Relaxed structures: Fm-3m La(111) on Fm-3m Al(111)

4 cells of La(111) on 7 of Al(111), with [1-10] along [2-31]; the film is strained by +0.1% and +0.1% in the plane and +0.1% along its normal. The learned potential PET-MAD placed the film on the substrate, for up to three pairs of terminations. DFT then relaxed up to 6 Å on each side of the interface, with the rest of the substrate held and the rest of the film rigid, and the same atoms of each slab alone.

The interface (Al42La16), relaxed in r2SCAN+rVV10:
58
Lattice="-1.4063 7.3076 0 -5.6254 -4.8717 0 0 0 36" pbc="T T F"
Al -5.627 -1.633 6.531
Al -2.814 -1.633 6.531
Al -4.221 0.803 6.531
Al -1.408 0.803 6.531
Al -5.627 3.239 6.531
Al -2.814 3.239 6.531
Al -1.408 5.675 6.531
Al -5.624 -3.252 8.849
Al -4.217 -0.816 8.849
Al -1.405 -0.816 8.849
Al -5.624 1.62 8.849
Al -2.811 1.62 8.849
Al -4.217 4.056 8.849
Al -1.405 4.056 8.849
Al -4.219 -2.436 11.146
Al -5.625 0 11.146
Al -2.813 0 11.146
Al 0 0 11.146
Al -4.219 2.436 11.146
Al -1.406 2.436 11.146
Al -2.813 4.872 11.146
Al -5.625 -1.624 13.442
Al -2.813 -1.624 13.442
Al -4.219 0.812 13.442
Al -1.406 0.812 13.442
Al -5.625 3.248 13.442
Al -2.813 3.248 13.442
Al -1.406 5.684 13.442
Al -5.678 -3.287 15.699
Al -4.222 -0.738 15.688
Al -4.149 4.03 15.695
Al -1.409 -0.821 15.846
Al -5.624 1.636 15.83
Al -1.395 4.057 15.842
Al -2.804 1.627 15.862
Al -4.202 -2.416 17.651
Al -5.708 -0.13 18.189
Al -2.99 0.044 18.205
Al -1.311 2.294 18.204
Al -6.847 2.45 18.2
Al -4.1 2.617 18.187
Al -2.875 5.055 18.242
La -4.181 -2.373 20.552
La -1.408 0.02 20.945
La -5.03 1.316 20.914
La -2.077 3.639 20.994
La -3.424 0.046 23.772
La -4.049 3.68 23.819
La -6.025 -2.502 23.852
La -1.322 6.046 23.999
La -4.079 -1.724 27.008
La -1.266 0.712 27.008
La -4.782 1.929 27.008
La -1.969 4.365 27.008
La -3.394 0.302 29.802
La -0.581 2.738 29.802
La -4.097 3.956 29.802
La -1.284 6.392 29.802

The strained slab of Fm-3m La(111) alone (La16), relaxed in r2SCAN+rVV10:
16
Lattice="-1.4063 7.3076 0 -5.6254 -4.8717 0 0 0 22.4" pbc="T T F"
La -4.065 -1.872 6.634
La -1.239 0.604 6.577
La -4.746 1.811 6.569
La -1.947 4.225 6.65
La -6.835 1.474 9.432
La -3.337 0.209 9.46
La -0.532 2.618 9.475
La -4.056 3.841 9.463
La -4.019 -1.824 12.756
La -1.207 0.612 12.756
La -4.723 1.83 12.756
La -1.91 4.266 12.756
La -3.334 0.203 15.55
La -0.521 2.639 15.55
La -4.037 3.857 15.55
La -1.225 6.293 15.55
